Relaxed structures from a DFT study of these cases:
- (dimethylamino)trimethylsilane adsorbed on hydroxylated wurtzite ZnO(0001), with 5.6 bridging OH per nm²
- the reaction SiMe3(NMe2) → SiMe3* + NMe2* (SiMe3(NMe2) = (dimethylamino)trimethylsilane) on hydroxylated wurtzite ZnO(0001), with 5.6 bridging OH per nm²
- the reaction O-H* + SiMe3(NMe2) → O-SiMe3* + HNMe2 (SiMe3(NMe2) = (dimethylamino)trimethylsilane) on hydroxylated wurtzite ZnO(0001), with 5.6 bridging OH per nm²

They can include metastable forms and reference structures, such as a clean host or a free molecule. Learned potentials proposed many of the starting structures, and made any amorphous part.

A slab (H12O54Zn48), relaxed in r2SCAN+rVV10 with the first 54 atoms held:
114
Lattice="11.174 0 0 -5.587 9.677 0 0 0 32.5" pbc="T T F"
H 0.863 1.576 6
H 6.45 1.576 6
H 0.863 4.802 6
H 6.45 4.802 6
H 0.863 8.027 6
H 6.45 8.027 6
O 0.86 1.577 6.964
O 6.447 1.577 6.964
O 3.672 3.197 6.997
O 9.259 3.197 6.997
O 0.86 4.803 6.964
O 6.447 4.803 6.964
O -1.915 6.423 6.997
O 3.672 6.423 6.997
O 0.86 8.028 6.964
O 6.447 8.029 6.964
O -1.915 9.648 6.997
O 3.672 9.648 6.997
Zn 4.475 1.585 7.592
Zn 10.062 1.585 7.592
Zn 1.898 3.19 7.626
Zn 7.486 3.19 7.626
Zn -1.112 4.81 7.592
Zn 4.475 4.81 7.592
Zn -3.688 6.416 7.626
Zn 1.898 6.416 7.626
Zn -1.112 8.036 7.592
Zn 4.475 8.036 7.592
Zn -3.688 9.642 7.626
Zn 1.898 9.642 7.626
O 4.606 1.587 9.586
O 10.193 1.587 9.586
O 1.752 3.179 9.559
O 7.339 3.179 9.559
O -0.981 4.812 9.586
O 4.606 4.812 9.586
O 1.752 6.405 9.559
O 7.339 6.405 9.559
O -0.981 8.038 9.586
O 4.606 8.038 9.586
O -3.836 9.63 9.559
O 1.752 9.63 9.559
Zn 3.638 3.2 10.166
Zn 9.225 3.2 10.166
Zn -1.949 6.425 10.166
Zn 3.638 6.425 10.166
Zn -1.949 9.651 10.166
Zn 3.638 9.651 10.166
Zn 0.864 1.565 10.272
Zn 6.451 1.565 10.272
Zn 0.864 4.791 10.272
Zn 6.451 4.79 10.272
Zn 0.864 8.016 10.272
Zn 6.451 8.016 10.272
O 9.165 3.133 12.129
O 3.595 3.231 12.145
O -1.942 6.402 12.121
O 3.607 6.449 12.119
O -1.967 9.61 12.15
O 3.615 9.662 12.135
O 6.414 1.617 12.193
O 0.888 4.817 12.214
O 6.44 4.802 12.219
O 0.877 8.036 12.2
O 6.496 7.995 12.231
O 0.87 1.569 12.32
Zn 4.532 1.592 12.71
Zn -1.035 4.754 12.681
Zn 4.57 8.04 12.709
Zn 7.341 0.002 12.828
Zn 10.1 1.575 12.838
Zn 4.549 4.856 12.773
Zn -0.995 7.994 12.785
Zn 1.797 3.243 12.913
Zn 7.351 3.193 12.937
Zn 1.802 6.446 12.916
Zn 7.43 6.358 12.894
Zn -3.768 9.588 12.9
O 4.389 1.6 14.635
O -1.026 4.581 14.573
O 4.654 8.125 14.634
O 4.461 4.957 14.708
O -0.953 7.929 14.726
O 7.283 0.135 14.75
O 10.134 1.498 14.857
O 7.277 3.207 14.889
O -3.638 6.299 14.864
O 1.788 6.473 14.863
O 1.761 3.249 14.993
O -3.763 9.555 15.003
Zn 0.848 1.558 15.103
Zn 3.711 3.282 15.347
Zn -1.789 9.564 15.342
Zn 3.532 9.568 15.336
Zn 0.714 4.934 15.437
Zn -1.745 6.252 15.392
Zn 6.432 7.835 15.357
Zn 6.194 1.634 15.531
Zn 9.15 3.168 15.504
Zn 3.681 6.619 15.525
Zn 6.266 4.816 15.577
Zn 0.891 8.155 15.609
O 5.253 3.225 16.708
O 5.546 6.505 16.696
O 2.797 8.205 16.693
O -0.223 9.665 16.692
O -0.386 5.903 16.828
O -1.611 3.451 17.333
H -0.789 5.172 17.343
H 2.869 8.286 17.647
H -0.323 9.636 17.648
H 5.132 3.199 17.661
H 5.597 6.565 17.654
H 8.929 3.109 17.966

A slab (H12O54Zn48), relaxed in r2SCAN+rVV10 with the first 54 atoms held:
114
Lattice="11.174 0 0 -5.587 9.677 0 0 0 32.5" pbc="T T F"
H 0.863 1.576 6
H 6.45 1.576 6
H 0.863 4.802 6
H 6.45 4.802 6
H 0.863 8.027 6
H 6.45 8.027 6
O 0.86 1.577 6.964
O 6.447 1.577 6.964
O 3.672 3.197 6.997
O 9.259 3.197 6.997
O 0.86 4.803 6.964
O 6.447 4.803 6.964
O -1.915 6.423 6.997
O 3.672 6.423 6.997
O 0.86 8.028 6.964
O 6.447 8.029 6.964
O -1.915 9.648 6.997
O 3.672 9.648 6.997
Zn 4.475 1.585 7.592
Zn 10.062 1.585 7.592
Zn 1.898 3.19 7.626
Zn 7.486 3.19 7.626
Zn -1.112 4.81 7.592
Zn 4.475 4.81 7.592
Zn -3.688 6.416 7.626
Zn 1.898 6.416 7.626
Zn -1.112 8.036 7.592
Zn 4.475 8.036 7.592
Zn -3.688 9.642 7.626
Zn 1.898 9.642 7.626
O 4.606 1.587 9.586
O 10.193 1.587 9.586
O 1.752 3.179 9.559
O 7.339 3.179 9.559
O -0.981 4.812 9.586
O 4.606 4.812 9.586
O 1.752 6.405 9.559
O 7.339 6.405 9.559
O -0.981 8.038 9.586
O 4.606 8.038 9.586
O -3.836 9.63 9.559
O 1.752 9.63 9.559
Zn 3.638 3.2 10.166
Zn 9.225 3.2 10.166
Zn -1.949 6.425 10.166
Zn 3.638 6.425 10.166
Zn -1.949 9.651 10.166
Zn 3.638 9.651 10.166
Zn 0.864 1.565 10.272
Zn 6.451 1.565 10.272
Zn 0.864 4.791 10.272
Zn 6.451 4.79 10.272
Zn 0.864 8.016 10.272
Zn 6.451 8.016 10.272
O 3.582 3.19 12.127
O 9.168 3.189 12.126
O -2.005 6.415 12.127
O 3.581 6.415 12.127
O -2.007 9.641 12.127
O 3.581 9.641 12.126
O 0.887 1.577 12.231
O 6.474 1.577 12.23
O 0.886 4.803 12.23
O 6.475 4.802 12.23
O 0.886 8.029 12.23
O 6.474 8.028 12.23
Zn 4.556 1.576 12.675
Zn 10.143 1.577 12.677
Zn -1.031 4.802 12.677
Zn 4.557 4.803 12.676
Zn -1.031 8.028 12.676
Zn 4.557 8.028 12.675
Zn 1.78 3.191 12.956
Zn 7.368 3.19 12.959
Zn 1.779 6.417 12.957
Zn 7.368 6.416 12.958
Zn -3.808 9.642 12.959
Zn 1.78 9.643 12.957
O 4.531 1.564 14.602
O 10.118 1.565 14.603
O -1.055 4.789 14.602
O 4.533 4.792 14.602
O -1.057 8.016 14.602
O 4.531 8.017 14.6
O 1.797 3.197 14.964
O 7.383 3.195 14.968
O 1.795 6.422 14.965
O 7.383 6.421 14.966
O -3.794 9.648 14.968
O 1.795 9.647 14.966
Zn 3.714 3.179 15.305
Zn 9.299 3.179 15.312
Zn -1.874 6.402 15.309
Zn 3.713 6.405 15.305
Zn -1.876 9.629 15.308
Zn 3.712 9.63 15.31
Zn 0.673 1.583 15.563
Zn 6.26 1.578 15.566
Zn 0.675 4.804 15.566
Zn 6.262 4.805 15.565
Zn 0.673 8.031 15.563
Zn 6.26 8.032 15.565
O -0.312 3.164 16.695
O 5.274 3.166 16.698
O -0.314 6.389 16.698
O 5.275 6.395 16.698
O -0.314 9.618 16.698
O 5.267 9.615 16.7
H -0.437 3.115 17.646
H 5.139 3.134 17.648
H -0.447 6.356 17.648
H 5.142 6.365 17.649
H -0.443 9.585 17.649
H 5.13 9.556 17.649

A slab (C5H27NO54SiZn48), relaxed in r2SCAN+rVV10 with the first 54 atoms held:
136
Lattice="11.174 0 0 -5.587 9.677 0 0 0 32.5" pbc="T T F"
H 0.863 1.576 6
H 6.45 1.576 6
H 0.863 4.802 6
H 6.45 4.802 6
H 0.863 8.027 6
H 6.45 8.027 6
O 0.86 1.577 6.964
O 6.447 1.577 6.964
O 3.672 3.197 6.997
O 9.259 3.197 6.997
O 0.86 4.803 6.964
O 6.447 4.803 6.964
O -1.915 6.423 6.997
O 3.672 6.423 6.997
O 0.86 8.028 6.964
O 6.447 8.029 6.964
O -1.915 9.648 6.997
O 3.672 9.648 6.997
Zn 4.475 1.585 7.592
Zn 10.062 1.585 7.592
Zn 1.898 3.19 7.626
Zn 7.486 3.19 7.626
Zn -1.112 4.81 7.592
Zn 4.475 4.81 7.592
Zn -3.688 6.416 7.626
Zn 1.898 6.416 7.626
Zn -1.112 8.036 7.592
Zn 4.475 8.036 7.592
Zn -3.688 9.642 7.626
Zn 1.898 9.642 7.626
O 4.606 1.587 9.586
O 10.193 1.587 9.586
O 1.752 3.179 9.559
O 7.339 3.179 9.559
O -0.981 4.812 9.586
O 4.606 4.812 9.586
O 1.752 6.405 9.559
O 7.339 6.405 9.559
O -0.981 8.038 9.586
O 4.606 8.038 9.586
O -3.836 9.63 9.559
O 1.752 9.63 9.559
Zn 3.638 3.2 10.166
Zn 9.225 3.2 10.166
Zn -1.949 6.425 10.166
Zn 3.638 6.425 10.166
Zn -1.949 9.651 10.166
Zn 3.638 9.651 10.166
Zn 0.864 1.565 10.272
Zn 6.451 1.565 10.272
Zn 0.864 4.791 10.272
Zn 6.451 4.79 10.272
Zn 0.864 8.016 10.272
Zn 6.451 8.016 10.272
O 9.178 0.041 12.147
O 3.586 3.209 12.142
O 9.218 3.187 12.131
O -1.983 6.384 12.127
O 3.65 6.469 12.108
O -1.991 9.594 12.148
O 6.419 1.554 12.197
O 0.916 4.81 12.218
O 6.464 4.788 12.226
O 0.82 8.039 12.214
O 6.499 7.998 12.23
O 0.87 1.573 12.273
Zn 4.522 1.562 12.691
Zn -1.004 4.803 12.731
Zn 4.551 4.83 12.69
Zn 4.58 8.103 12.667
Zn 7.386 3.139 12.83
Zn 1.82 6.464 12.821
Zn -1.063 7.973 12.824
Zn 10.146 1.618 12.861
Zn 1.781 3.197 12.949
Zn -3.797 9.621 12.938
Zn 1.754 9.635 12.899
Zn 7.412 6.379 12.95
O 4.41 1.556 14.616
O -0.878 4.74 14.639
O 4.52 4.904 14.639
O 4.607 8.248 14.587
O 10.132 1.708 14.847
O 7.337 3.046 14.781
O 1.948 6.574 14.761
O -1.155 7.842 14.768
O 1.695 9.642 14.867
O 1.799 3.266 15.001
O 7.38 6.281 14.955
O -3.811 9.572 14.959
Zn 9.162 0.071 15.311
Zn 3.724 3.239 15.323
Zn 6.337 4.636 15.303
Zn 0.908 5.024 15.335
Zn 3.796 6.596 15.289
Zn -1.883 9.558 15.346
Zn 6.366 7.911 15.398
Zn 6.193 1.54 15.526
Zn 0.825 1.591 15.531
Zn 9.166 3.325 15.465
Zn 0.693 8.053 15.569
Zn -1.811 6.161 15.687
O 5.324 3.249 16.605
O 5.267 0.009 16.692
O 0.226 6.448 16.716
O 5.026 7.096 16.84
N -2.158 4.586 17.088
H 7.002 5.179 17.347
H 4.293 8.601 17.344
O 3.933 9.523 17.301
H 10.337 0.434 17.431
O 0.516 1.248 17.405
H -0.154 3.978 17.457
H 5.277 6.457 17.514
H 5.161 0.011 17.647
H 5.229 3.261 17.561
H -2.871 8.629 17.627
H 0.288 6.392 17.672
H 3.592 1.844 17.757
C 7.832 4.749 17.917
C -1.083 4.178 17.995
H 7.486 3.804 18.362
H -1.341 3.25 18.524
H -4.301 8.092 18.512
C -3.464 8.796 18.536
Si 1.494 0.892 18.646
C 2.983 2.029 18.648
H 2.674 3.079 18.635
H -3.145 5.451 18.743
H -0.882 4.943 18.764
H -2.83 8.529 19.387
H 3.623 1.876 19.523
H 10.827 0.456 20.247
C 0.553 1.077 20.252
H 0.235 2.113 20.396
H 1.155 0.788 21.116

A slab (H12O54Zn48), relaxed in r2SCAN+rVV10 with the first 54 atoms held:
114
Lattice="11.174 0 0 -5.587 9.677 0 0 0 32.5" pbc="T T F"
H 0.863 1.576 6
H 6.45 1.576 6
H 0.863 4.802 6
H 6.45 4.802 6
H 0.863 8.027 6
H 6.45 8.027 6
O 0.86 1.577 6.964
O 6.447 1.577 6.964
O 3.672 3.197 6.997
O 9.259 3.197 6.997
O 0.86 4.803 6.964
O 6.447 4.803 6.964
O -1.915 6.423 6.997
O 3.672 6.423 6.997
O 0.86 8.028 6.964
O 6.447 8.029 6.964
O -1.915 9.648 6.997
O 3.672 9.648 6.997
Zn 4.475 1.585 7.592
Zn 10.062 1.585 7.592
Zn 1.898 3.19 7.626
Zn 7.486 3.19 7.626
Zn -1.112 4.81 7.592
Zn 4.475 4.81 7.592
Zn -3.688 6.416 7.626
Zn 1.898 6.416 7.626
Zn -1.112 8.036 7.592
Zn 4.475 8.036 7.592
Zn -3.688 9.642 7.626
Zn 1.898 9.642 7.626
O 4.606 1.587 9.586
O 10.193 1.587 9.586
O 1.752 3.179 9.559
O 7.339 3.179 9.559
O -0.981 4.812 9.586
O 4.606 4.812 9.586
O 1.752 6.405 9.559
O 7.339 6.405 9.559
O -0.981 8.038 9.586
O 4.606 8.038 9.586
O -3.836 9.63 9.559
O 1.752 9.63 9.559
Zn 3.638 3.2 10.166
Zn 9.225 3.2 10.166
Zn -1.949 6.425 10.166
Zn 3.638 6.425 10.166
Zn -1.949 9.651 10.166
Zn 3.638 9.651 10.166
Zn 0.864 1.565 10.272
Zn 6.451 1.565 10.272
Zn 0.864 4.791 10.272
Zn 6.451 4.79 10.272
Zn 0.864 8.016 10.272
Zn 6.451 8.016 10.272
O 3.603 3.152 12.136
O 9.178 3.236 12.145
O -2.008 6.434 12.122
O -1.979 9.626 12.116
O 3.64 9.659 12.128
O 0.882 1.571 12.214
O 6.459 1.589 12.231
O 6.436 4.753 12.207
O 3.583 6.427 12.153
O 0.914 8.026 12.239
O 6.452 8.03 12.196
O 0.873 4.804 12.267
Zn 10.151 1.619 12.694
Zn -1.052 4.849 12.749
Zn 4.538 4.791 12.694
Zn -1.015 8.031 12.697
Zn 4.555 1.536 12.764
Zn 4.573 8.033 12.752
Zn 1.797 3.162 12.91
Zn 7.318 6.395 12.855
Zn -3.79 9.62 12.912
Zn 1.825 9.674 12.88
Zn 7.371 3.188 12.976
Zn 1.788 6.413 12.973
O 10.152 1.714 14.627
O 4.437 4.76 14.62
O -0.941 7.975 14.623
O 4.515 1.432 14.702
O -1.086 4.987 14.709
O 4.584 8.042 14.684
O 7.221 6.316 14.784
O -3.784 9.628 14.849
O 7.512 0.052 14.86
O 1.804 3.132 14.927
O 7.394 3.184 14.98
O 1.763 6.414 15.082
Zn 9.412 0.034 15.3
Zn 3.724 3.095 15.315
Zn -2.101 6.552 15.279
Zn -1.868 3.299 15.371
Zn 0.728 4.715 15.424
Zn 3.751 6.428 15.35
Zn 0.835 8.174 15.373
Zn 0.749 1.504 15.464
Zn 6.209 4.771 15.544
Zn -1.905 9.469 15.503
Zn 6.296 1.557 15.581
Zn 6.409 7.996 15.697
O 10.948 0.09 16.699
O 5.277 3.15 16.701
O -0.314 3.479 16.749
O 5.291 6.363 16.732
O -2.794 7.894 16.707
O -0.015 9.539 16.715
H 10.81 0.265 17.634
H 5.152 3.168 17.653
H -0.442 3.665 17.682
H 5.155 6.296 17.68
H -2.662 7.796 17.653
H -0.008 9.463 17.672

A slab (C3H20O54SiZn48), relaxed in r2SCAN+rVV10 with the first 54 atoms held:
126
Lattice="11.174 0 0 -5.587 9.677 0 0 0 32.5" pbc="T T F"
H 0.863 1.576 6
H 6.45 1.576 6
H 0.863 4.802 6
H 6.45 4.802 6
H 0.863 8.027 6
H 6.45 8.027 6
O 0.86 1.577 6.964
O 6.447 1.577 6.964
O 3.672 3.197 6.997
O 9.259 3.197 6.997
O 0.86 4.803 6.964
O 6.447 4.803 6.964
O -1.915 6.423 6.997
O 3.672 6.423 6.997
O 0.86 8.028 6.964
O 6.447 8.029 6.964
O -1.915 9.648 6.997
O 3.672 9.648 6.997
Zn 4.475 1.585 7.592
Zn 10.062 1.585 7.592
Zn 1.898 3.19 7.626
Zn 7.486 3.19 7.626
Zn -1.112 4.81 7.592
Zn 4.475 4.81 7.592
Zn -3.688 6.416 7.626
Zn 1.898 6.416 7.626
Zn -1.112 8.036 7.592
Zn 4.475 8.036 7.592
Zn -3.688 9.642 7.626
Zn 1.898 9.642 7.626
O 4.606 1.587 9.586
O 10.193 1.587 9.586
O 1.752 3.179 9.559
O 7.339 3.179 9.559
O -0.981 4.812 9.586
O 4.606 4.812 9.586
O 1.752 6.405 9.559
O 7.339 6.405 9.559
O -0.981 8.038 9.586
O 4.606 8.038 9.586
O -3.836 9.63 9.559
O 1.752 9.63 9.559
Zn 3.638 3.2 10.166
Zn 9.225 3.2 10.166
Zn -1.949 6.425 10.166
Zn 3.638 6.425 10.166
Zn -1.949 9.651 10.166
Zn 3.638 9.651 10.166
Zn 0.864 1.565 10.272
Zn 6.451 1.565 10.272
Zn 0.864 4.791 10.272
Zn 6.451 4.79 10.272
Zn 0.864 8.016 10.272
Zn 6.451 8.016 10.272
O 3.611 3.168 12.129
O 9.197 3.204 12.126
O -2.023 6.403 12.107
O 3.561 6.414 12.143
O -2 9.631 12.12
O 3.593 9.654 12.131
O 0.889 1.553 12.225
O 6.478 1.598 12.232
O 0.897 4.8 12.245
O 6.449 4.809 12.22
O 0.898 8.034 12.241
O 6.453 8.038 12.226
Zn 4.562 1.547 12.705
Zn 10.154 1.588 12.697
Zn -1.029 4.829 12.702
Zn 4.543 4.803 12.698
Zn -1.041 8.008 12.663
Zn 4.546 8.027 12.695
Zn 1.801 3.159 12.91
Zn 7.39 3.224 12.92
Zn 7.354 6.423 12.938
Zn 1.791 9.664 12.931
Zn 1.765 6.419 12.984
Zn -3.79 9.624 12.971
O 4.572 1.468 14.639
O 10.138 1.612 14.628
O 4.475 4.775 14.628
O -1.023 4.867 14.627
O -1.05 7.922 14.562
O 4.463 8.022 14.624
O 1.846 3.109 14.907
O 7.439 3.28 14.915
O 7.298 6.429 14.908
O 7.389 0.055 14.957
O -3.757 9.605 14.964
O 1.714 6.419 15.074
Zn 3.749 3.103 15.307
Zn -1.827 3.247 15.33
Zn 3.723 9.674 15.326
Zn 0.739 4.691 15.442
Zn -1.975 6.412 15.4
Zn 3.674 6.399 15.358
Zn -1.84 9.525 15.389
Zn 6.347 1.689 15.454
Zn 0.681 8.128 15.466
Zn 0.715 1.532 15.568
Zn 6.24 4.832 15.554
Zn 6.233 8.023 15.563
O 5.345 3.103 16.648
O -0.204 3.266 16.67
O 5.237 6.393 16.704
O 5.3 9.646 16.682
O -0.405 9.238 16.804
O -1.304 6.474 17.196
H -0.729 8.52 17.371
H 5.283 2.987 17.6
H -0.318 3.445 17.608
H 5.213 9.637 17.639
H 5.14 6.368 17.66
H 7.196 4.81 17.867
H -3.965 7.799 18.189
H 8.592 3.805 18.259
C 8.03 4.692 18.568
Si -2.072 6.242 18.595
C -3.204 7.697 18.971
H -2.641 8.635 19
H 7.594 4.479 19.549
H -0.161 5.214 19.813
H -3.724 7.594 19.928
C -0.82 6.071 19.98
H -0.187 6.96 20.037
H -1.296 5.937 20.955

A slab (C3H20O54SiZn48), relaxed in r2SCAN+rVV10 with the first 54 atoms held:
126
Lattice="11.174 0 0 -5.587 9.677 0 0 0 32.5" pbc="T T F"
H 0.863 1.576 6
H 6.45 1.576 6
H 0.863 4.802 6
H 6.45 4.802 6
H 0.863 8.027 6
H 6.45 8.027 6
O 0.86 1.577 6.964
O 6.447 1.577 6.964
O 3.672 3.197 6.997
O 9.259 3.197 6.997
O 0.86 4.803 6.964
O 6.447 4.803 6.964
O -1.915 6.423 6.997
O 3.672 6.423 6.997
O 0.86 8.028 6.964
O 6.447 8.029 6.964
O -1.915 9.648 6.997
O 3.672 9.648 6.997
Zn 4.475 1.585 7.592
Zn 10.062 1.585 7.592
Zn 1.898 3.19 7.626
Zn 7.486 3.19 7.626
Zn -1.112 4.81 7.592
Zn 4.475 4.81 7.592
Zn -3.688 6.416 7.626
Zn 1.898 6.416 7.626
Zn -1.112 8.036 7.592
Zn 4.475 8.036 7.592
Zn -3.688 9.642 7.626
Zn 1.898 9.642 7.626
O 4.606 1.587 9.586
O 10.193 1.587 9.586
O 1.752 3.179 9.559
O 7.339 3.179 9.559
O -0.981 4.812 9.586
O 4.606 4.812 9.586
O 1.752 6.405 9.559
O 7.339 6.405 9.559
O -0.981 8.038 9.586
O 4.606 8.038 9.586
O -3.836 9.63 9.559
O 1.752 9.63 9.559
Zn 3.638 3.2 10.166
Zn 9.225 3.2 10.166
Zn -1.949 6.425 10.166
Zn 3.638 6.425 10.166
Zn -1.949 9.651 10.166
Zn 3.638 9.651 10.166
Zn 0.864 1.565 10.272
Zn 6.451 1.565 10.272
Zn 0.864 4.791 10.272
Zn 6.451 4.79 10.272
Zn 0.864 8.016 10.272
Zn 6.451 8.016 10.272
O 3.586 3.196 12.124
O 9.169 3.193 12.128
O -2.007 6.418 12.127
O 3.573 6.417 12.131
O -2.005 9.646 12.126
O 3.584 9.641 12.124
O 0.889 1.574 12.228
O 6.476 1.575 12.228
O 0.888 4.804 12.235
O 6.472 4.8 12.23
O 0.89 8.024 12.232
O 6.471 8.026 12.23
Zn 4.559 1.582 12.674
Zn 10.145 1.578 12.67
Zn -1.032 4.806 12.676
Zn 4.556 4.809 12.682
Zn -1.03 8.032 12.67
Zn 4.554 8.028 12.679
Zn 1.786 3.185 12.948
Zn 7.366 3.188 12.959
Zn 1.777 6.415 12.972
Zn 7.363 6.413 12.957
Zn -3.807 9.637 12.957
Zn 1.784 9.641 12.954
O 4.538 1.586 14.598
O 10.126 1.57 14.595
O -1.052 4.803 14.606
O 4.529 4.813 14.608
O -1.052 8.032 14.595
O 4.527 8.02 14.604
O 1.806 3.187 14.952
O 7.388 3.19 14.965
O 1.774 6.417 15.007
O 7.38 6.416 14.961
O -3.786 9.639 14.965
O 1.806 9.643 14.955
Zn 3.72 3.195 15.311
Zn 9.304 3.181 15.296
Zn -1.876 6.422 15.293
Zn 3.708 6.417 15.326
Zn -1.868 9.649 15.298
Zn 3.717 9.639 15.307
Zn 0.681 4.789 15.538
Zn 0.682 1.572 15.561
Zn 6.267 1.581 15.57
Zn 6.263 4.803 15.579
Zn 0.667 8.045 15.564
Zn 6.259 8.026 15.569
O -0.291 3.178 16.675
O 5.282 3.198 16.695
O 5.282 6.421 16.705
O 5.279 9.635 16.694
O -0.286 9.651 16.669
O -0.424 6.445 16.786
H -0.43 3.14 17.625
H 5.165 3.212 17.648
H -0.428 9.619 17.618
H 5.153 9.612 17.646
H 5.173 6.417 17.659
H -2.465 4.335 17.838
H -3.304 5.884 17.932
Si -0.88 6.223 18.333
C -2.508 5.281 18.388
H -1.947 8.448 18.722
H 0.767 4.393 18.838
C -1.195 7.842 19.236
C 0.465 5.337 19.297
H 1.357 5.969 19.337
H -0.279 8.433 19.334
H -2.82 5.057 19.413
H -1.563 7.651 20.248
H 0.163 5.134 20.328

A slab (C5H27NO54SiZn48), relaxed in r2SCAN+rVV10 with the first 54 atoms held:
136
Lattice="11.174 0 0 -5.587 9.677 0 0 0 32.5" pbc="T T F"
H 0.863 1.576 6
H 6.45 1.576 6
H 0.863 4.802 6
H 6.45 4.802 6
H 0.863 8.027 6
H 6.45 8.027 6
O 0.86 1.577 6.964
O 6.447 1.577 6.964
O 3.672 3.197 6.997
O 9.259 3.197 6.997
O 0.86 4.803 6.964
O 6.447 4.803 6.964
O -1.915 6.423 6.997
O 3.672 6.423 6.997
O 0.86 8.028 6.964
O 6.447 8.029 6.964
O -1.915 9.648 6.997
O 3.672 9.648 6.997
Zn 4.475 1.585 7.592
Zn 10.062 1.585 7.592
Zn 1.898 3.19 7.626
Zn 7.486 3.19 7.626
Zn -1.112 4.81 7.592
Zn 4.475 4.81 7.592
Zn -3.688 6.416 7.626
Zn 1.898 6.416 7.626
Zn -1.112 8.036 7.592
Zn 4.475 8.036 7.592
Zn -3.688 9.642 7.626
Zn 1.898 9.642 7.626
O 4.606 1.587 9.586
O 10.193 1.587 9.586
O 1.752 3.179 9.559
O 7.339 3.179 9.559
O -0.981 4.812 9.586
O 4.606 4.812 9.586
O 1.752 6.405 9.559
O 7.339 6.405 9.559
O -0.981 8.038 9.586
O 4.606 8.038 9.586
O -3.836 9.63 9.559
O 1.752 9.63 9.559
Zn 3.638 3.2 10.166
Zn 9.225 3.2 10.166
Zn -1.949 6.425 10.166
Zn 3.638 6.425 10.166
Zn -1.949 9.651 10.166
Zn 3.638 9.651 10.166
Zn 0.864 1.565 10.272
Zn 6.451 1.565 10.272
Zn 0.864 4.791 10.272
Zn 6.451 4.79 10.272
Zn 0.864 8.016 10.272
Zn 6.451 8.016 10.272
O -1.94 6.39 12.117
O 3.649 6.455 12.112
O 9.194 0.013 12.156
O 6.398 1.576 12.181
O 9.198 3.149 12.153
O 3.597 3.238 12.156
O 0.909 4.797 12.223
O 6.443 4.806 12.196
O 0.85 8.022 12.196
O 6.495 8.023 12.225
O -1.981 9.598 12.161
O 0.857 1.573 12.305
Zn 4.516 1.584 12.7
Zn -1.01 4.778 12.698
Zn 4.578 8.063 12.702
Zn 7.33 3.176 12.84
Zn 4.569 4.857 12.8
Zn -1.016 7.978 12.823
Zn 1.737 9.65 12.841
Zn 10.129 1.582 12.889
Zn 1.798 3.201 12.948
Zn 7.419 6.373 12.867
Zn 1.831 6.452 12.853
Zn -3.785 9.621 12.938
O 4.383 1.596 14.634
O -0.93 4.656 14.625
O 4.655 8.187 14.633
O 4.565 4.96 14.731
O 7.226 0.04 14.768
O 7.244 3.115 14.766
O 7.492 6.337 14.806
O 1.908 6.489 14.784
O -1.017 7.882 14.763
O 10.101 1.579 14.958
O 1.797 3.227 15.034
O -3.777 9.585 15.014
Zn 3.775 3.31 15.311
Zn 9.08 3.263 15.308
Zn 0.854 4.973 15.315
Zn 6.436 7.859 15.322
Zn -1.797 9.555 15.306
Zn 3.476 9.568 15.298
Zn 0.838 1.552 15.464
Zn 6.193 1.586 15.489
Zn -1.82 6.208 15.525
Zn 3.757 6.62 15.506
Zn 6.427 4.795 15.683
Zn 0.845 8.032 15.706
O 5.322 0.001 16.718
O 5.351 3.228 16.701
O 8.433 4.623 16.74
O -0.02 6.256 16.729
O 5.52 6.569 16.726
O 2.788 8.191 16.727
H 9.655 1.399 17.306
H -0.378 3.453 17.36
H -2.691 8.732 17.493
H 5.205 0.088 17.667
N 0.539 1.583 17.739
H 5.283 3.237 17.658
H 1.346 3.539 17.743
H 8.54 4.554 17.692
H -0.041 6.125 17.681
H 5.448 6.633 17.682
H 2.85 8.267 17.683
H 4.863 9.556 17.738
H 3.693 1.97 17.791
H -4.311 8.205 17.949
C 10.399 0.947 17.966
C 0.413 3.033 17.99
C -3.437 8.764 18.292
Si 1.76 0.827 18.819
C 3.29 1.875 18.802
H 10.055 1.077 19
H 0.152 3.251 19.036
H -3.017 8.218 19.142
H 3.127 2.876 19.208
H 4.059 1.393 19.414
C 1.069 0.776 20.563
H 0.282 0.029 20.678
H 0.67 1.738 20.891
H 1.874 0.508 21.252
